Computed properties of K4HF3 (P4/mmm)

This crystal was modelled from Rb4HCl3 (P4/mmm; itself a randomly generated crystal) by replacing Cl by Br, then replacing Rb by K, then replacing Br by F.

How was it computed?
VASP relaxed the cell in PBEsol, with PBE PAW potentials (H, F, K_sv), a 520 eV cutoff, Gaussian smearing of 0.02 eV. That geometry also served for the hybrid PBE0@PBE (GPAW) and r2SCAN (GPAW). A copy was also relaxed with the machine-learned potential SevenNet-0.

Computing times, on virtual CPUs of a shared server
Method | k-points | One run
PBEsol (VASP) | 7×7×2 | not given
r2SCAN (GPAW) | 7×7×2 | 3.8 min on 2 CPUs
PBE0@PBE (GPAW) | 4×4×1 | 56 s on 2 CPUs
SevenNet-0 | n/a | under 1 s on 1 CPU
One run is the wall time to compute the 8-atom cell from scratch, at fixed geometry with those k-points, plus any analysis of its bands, orbitals and charges, which differs between methods.

The PBE0@PBE k-mesh misses a band edge, which was reached by a step of 0.29 eV along the PBEsol bands.

What does the calculation predict?
Property | Method and value
Band gap (eV) | PBEsol gives 3.58, PBE0@PBE gives 5.66, r2SCAN gives 4.22
Formation energy (eV/atom) | PBEsol gives −2.095, SevenNet-0 gives −2.084
Volume per atom (Å³) | PBEsol gives 19.25, SevenNet-0 gives 20.79
Bulk modulus (GPa) | PBEsol gives 28, SevenNet-0 gives 23
Harmonic-mean electron mass (m_e) | PBEsol gives 0.636, r2SCAN gives 0.648
Harmonic-mean hole mass (m_e) | PBEsol gives 1.47, r2SCAN gives 1.63
Shear modulus (GPa) | PBEsol gives 16, SevenNet-0 gives 13

In PBEsol the gap is indirect; the valence edge is mainly H s; the conduction edge is mainly K s and F s.

What is known of its stability?
At 0 K, PBEsol finds no imaginary vibration at the zone centre.

Where are the atoms?
Tetragonal, P4/mmm (No. 123), with a = 3.790 Å, c = 10.724 Å
H 1d (1/2, 1/2, 1/2)
F 2g (0, 0, 0.2478), 1c (1/2, 1/2, 0)
K 2h (1/2, 1/2, 0.2458), 1b (0, 0, 1/2), 1a (0, 0, 0)